Relaxed surfaces of Ti3CuSi3 (Cmcm)

Miller indices refer to the conventional cell with roughly a = 3.6 Å, b = 9.1 Å, c = 12.1 Å. A slab's termination, or an adsorbate's site, needn't be the most stable one. Unless it was free, the lattice is the bulk crystal's, which may come from another functional.

A (114) slab (10 Cu, 30 Si and 30 Ti atoms), relaxed in r2SCAN:
70
Lattice="4.942 0 0 0.4013 18.1057 0 0 0 25.0504" pbc="T T F"
Si 2.641 6.557 7.307
Si 1.424 12.802 7.518
Ti 2.558 4.086 7.57
Si 5.016 3.366 7.818
Ti 3.74 8.827 7.966
Si 2.602 17.732 7.975
Cu 3.594 1.567 8.092
Cu 1.506 10.604 8.087
Ti 4.982 5.954 8.179
Ti 2.556 15.111 8.174
Si 1.298 8.273 8.258
Ti 3.776 12.132 8.362
Si 4.958 14.427 8.426
Ti 5.104 16.986 8.786
Ti 1.193 1.54 9.567
Si 1.33 4.111 9.723
Si 4.919 10.283 9.807
Ti 2.488 6.476 9.977
Si 3.669 0.793 10.214
Ti 1.202 12.61 10.24
Ti 3.718 3.459 10.309
Cu 4.973 8.026 10.266
Si 1.251 15.231 10.348
Cu 2.675 17.08 10.272
Ti 2.443 9.543 10.509
Si 4.982 5.774 10.745
Si 3.531 11.877 10.872
Ti 3.767 14.463 10.891
Si 0.073 1.617 11.938
Ti 5.179 17.146 11.854
Si 3.563 7.755 12.086
Ti 1.174 3.929 12.269
Cu 3.606 5.492 12.525
Ti 4.793 10.06 12.481
Cu 1.336 14.545 12.525
Si 2.721 16.372 12.466
Ti 2.419 0.925 12.569
Si 4.893 12.718 12.584
Ti 1.096 7.055 12.782
Si 3.649 3.229 12.964
Si 2.198 9.367 13.112
Ti 2.434 11.944 13.196
Ti 3.847 14.627 14.159
Si 4.083 17.213 14.178
Si 2.23 5.21 14.305
Ti 4.769 1.441 14.541
Ti 3.494 7.525 14.741
Si 1.421 13.859 14.702
Cu 2.239 2.958 14.784
Si 3.543 10.191 14.836
Cu 4.939 12.01 14.779
Ti 1.47 16.479 14.811
Ti 4.724 4.508 15.073
Si 2.294 0.701 15.243
Si 0.941 6.873 15.328
Ti 1.077 9.444 15.483
Ti 2.51 12.104 16.264
Si 2.656 14.663 16.625
Ti 3.837 16.957 16.689
Si 0.972 2.711 16.792
Ti 2.23 5.03 16.871
Ti 5.057 13.979 16.877
Cu 0.765 0.381 16.964
Cu 3.618 9.417 16.959
Ti 3.472 2.157 17.084
Si 5.012 11.358 17.076
Si 2.197 7.619 17.232
Ti 4.654 6.898 17.48
Si 1.248 16.288 17.532
Si 4.571 4.428 17.743

A (113) slab (16 Cu, 48 Si and 48 Ti atoms), relaxed in r2SCAN:
112
Lattice="9.884 0 0 -0.9345 15.7443 0 0 0 25.0419" pbc="T T F"
Si 8.371 2.684 7.537
Cu -0.071 4.528 7.467
Si 3.446 2.711 7.652
Si 6.356 13.538 7.81
Si 1.404 13.552 7.812
Ti 8.419 0.16 8.148
Ti 3.477 0.177 8.168
Ti 1.06 2.141 8.492
Ti 5.996 2.1 8.464
Si 2.633 7.327 8.491
Si 7.6 7.308 8.483
Si 0.005 15.289 8.511
Si 4.947 15.268 8.492
Cu 6.439 11.441 8.675
Cu 1.509 11.452 8.677
Ti 3.756 13.004 8.744
Ti 8.713 13.006 8.733
Ti 3.746 9.674 8.823
Ti 8.686 9.667 8.808
Ti 7.481 4.834 8.995
Ti 2.487 4.857 9.013
Si 1.303 9.168 9.164
Si 6.248 9.15 9.155
Si 4.976 4.292 9.409
Ti 0.062 6.862 9.444
Ti 4.992 6.879 9.426
Si 0.051 4.265 9.692
Cu 8.551 2.436 9.917
Cu 3.628 2.466 9.977
Si 2.173 0.629 10.281
Si 7.115 0.618 10.269
Si -0.019 11.38 10.421
Si 4.917 11.384 10.437
Ti 1.197 13.747 10.537
Ti 6.145 13.744 10.534
Ti 3.757 15.681 10.919
Ti 8.7 15.68 10.93
Ti 2.497 7.675 11.148
Ti 7.437 7.651 11.146
Si 6.292 5.293 11.203
Cu 0.05 9.205 11.193
Cu 4.997 9.209 11.207
Ti 2.443 10.744 11.232
Ti 7.391 10.737 11.196
Si 1.394 5.321 11.278
Si 3.525 13.113 11.272
Si 8.482 13.109 11.258
Ti 1.175 2.742 11.507
Ti 6.102 2.748 11.464
Ti 3.753 4.699 11.914
Ti 8.664 4.716 11.948
Si 4.972 7.05 12.013
Si 0.033 7.063 12.032
Si 3.657 2.054 12.22
Si 8.594 2.067 12.202
Cu 2.271 0.25 12.526
Cu 7.211 0.263 12.516
Si -0.046 14.191 12.84
Si 4.891 14.204 12.822
Si 3.576 9.208 13.029
Si 8.515 9.195 13.01
Ti -0.116 11.542 13.094
Ti 4.796 11.559 13.128
Ti 7.374 13.516 13.535
Ti 2.446 13.51 13.578
Si 0.066 3.149 13.784
Si 5.023 3.145 13.77
Ti 1.157 5.521 13.845
Ti 6.106 5.514 13.81
Cu 3.552 7.049 13.835
Cu 8.498 7.053 13.849
Si 7.154 10.937 13.764
Si 2.257 10.965 13.839
Ti 1.111 8.607 13.896
Ti 6.051 8.583 13.894
Ti 4.792 0.577 14.123
Ti 9.733 0.578 14.112
Ti 2.403 2.514 14.508
Ti 7.351 2.511 14.505
Si 3.631 4.874 14.605
Si 8.567 4.878 14.621
Si 1.433 15.64 14.773
Si 6.375 15.629 14.761
Cu -0.003 13.822 15.125
Cu 4.92 13.792 15.065
Si 8.497 11.993 15.349
Ti 3.556 9.379 15.616
Ti 8.486 9.396 15.598
Si 3.572 11.966 15.633
Si 2.3 7.108 15.887
Si 7.245 7.09 15.878
Ti 1.067 11.424 16.047
Ti 6.061 11.401 16.029
Ti -0.138 6.591 16.233
Ti 4.802 6.584 16.219
Ti -0.164 3.252 16.309
Ti 4.792 3.254 16.298
Cu 2.109 4.817 16.366
Cu 7.04 4.806 16.365
Si 3.601 0.99 16.55
Si 8.543 0.969 16.531
Ti 7.488 14.117 16.55
Si 0.948 8.95 16.559
Si 5.915 8.931 16.551
Ti 2.552 14.158 16.577
Ti 6.006 0.337 16.874
Ti 1.064 0.354 16.894
Si 2.192 2.72 17.231
Si 7.144 2.706 17.23
Si 5.102 13.547 17.39
Si 0.177 13.574 17.505
Cu 8.619 11.73 17.575

A (001) slab (4 Cu, 12 Si and 12 Ti atoms), relaxed in r2SCAN:
28
Lattice="4.942 0 0 2.2703 6.7583 0 0 0 26.7463" pbc="T T F"
Cu 7.128 6.732 7.749
Si 5.002 2.121 8.417
Si 3.788 5.282 8.428
Ti 2.568 1.011 8.694
Ti 6.241 4.416 8.734
Si 1.404 2.495 10.349
Ti 3.749 3.441 10.334
Ti 0.149 0.054 10.392
Si 5.006 5.898 10.368
Ti 2.515 0.995 12.136
Ti 6.119 4.373 12.126
Si 5 1.976 12.199
Si 3.661 5.355 12.206
Cu 0.005 0.003 13.385
Cu 3.602 3.377 13.362
Si 3.548 1.404 14.548
Si 2.215 4.782 14.541
Ti 1.091 2.384 14.61
Ti 4.7 5.764 14.62
Si 2.202 0.885 16.397
Ti 3.457 3.325 16.354
Si 5.812 4.239 16.378
Ti 7.069 6.696 16.412
Ti 4.578 5.721 18.012
Ti 1.038 2.369 18.052
Si 3.546 1.258 18.33
Si 2.088 4.855 18.318
Cu 3.691 3.405 18.998

A (010) slab (12 Cu, 36 Si and 36 Ti atoms), relaxed in r2SCAN:
84
Lattice="7.2673 0 0 0 12.0463 0 0 0 28.4877" pbc="T T F"
Ti 3.633 2.926 7.667
Ti 0 3.097 7.667
Cu 0 6.034 7.798
Cu 3.633 12.035 7.798
Si 1.693 1.169 8.051
Si 5.574 1.169 8.053
Si 1.94 4.854 8.053
Si 5.327 4.854 8.051
Ti 1.833 7.173 9.326
Ti 5.433 7.173 9.326
Ti 1.799 10.897 9.326
Ti 5.467 10.896 9.326
Si 0 9.02 9.48
Si 3.633 9.05 9.48
Si 1.816 3.011 9.593
Si 5.45 3.012 9.593
Ti 0 1.242 10.05
Ti 3.634 1.277 10.101
Ti 0 4.747 10.101
Ti 3.633 4.781 10.05
Si 0 7.222 11.149
Si 3.633 7.232 11.144
Si -0.001 10.837 11.144
Si 3.634 10.847 11.149
Ti 1.817 9.036 11.738
Ti 5.45 9.033 11.738
Cu 1.814 -0.001 11.954
Cu 1.82 6.027 11.958
Cu 5.447 6.024 11.954
Cu 5.453 12.043 11.958
Ti 1.817 3.013 12.125
Ti 5.45 3.01 12.125
Si 0 1.181 12.737
Si 3.634 1.18 12.742
Si 0 4.843 12.742
Si 3.633 4.842 12.737
Ti 3.633 7.244 13.842
Ti 0 7.251 13.836
Ti 0 10.826 13.842
Ti 3.634 10.818 13.836
Si 0 3.011 14.215
Si 3.634 3.012 14.215
Si 1.817 9.035 14.272
Si 5.45 9.034 14.272
Ti 1.817 1.221 14.646
Ti 5.451 4.802 14.646
Ti 5.45 1.228 14.651
Ti 1.816 4.795 14.651
Si 1.817 7.203 15.745
Si 5.45 10.867 15.745
Si 5.451 7.204 15.751
Si 1.817 10.865 15.751
Ti 0 9.033 16.363
Ti 3.634 9.036 16.363
Cu 0.003 0.001 16.534
Cu 3.631 0.003 16.53
Cu 3.637 6.023 16.534
Cu 7.264 6.02 16.53
Ti 0 3.01 16.749
Ti 3.634 3.013 16.749
Si 1.817 1.209 17.344
Si 5.45 1.199 17.339
Si 1.817 4.824 17.339
Si 5.451 4.814 17.344
Ti 1.817 7.3 18.387
Ti 5.451 7.265 18.438
Ti 1.817 10.804 18.438
Ti 5.45 10.77 18.387
Si 0 9.035 18.895
Si 3.634 9.034 18.895
Si 1.817 3.027 19.008
Si 5.451 2.996 19.008
Ti 0.017 1.15 19.162
Ti 3.617 1.15 19.162
Ti 3.651 4.874 19.162
Ti 7.251 4.873 19.162
Si 3.757 7.193 20.437
Si 7.144 7.193 20.435
Si 0.124 10.877 20.437
Si 3.51 10.877 20.435
Cu 5.451 0.011 20.69
Cu 1.817 6.012 20.69
Ti 1.817 8.95 20.821
Ti 5.451 9.12 20.821
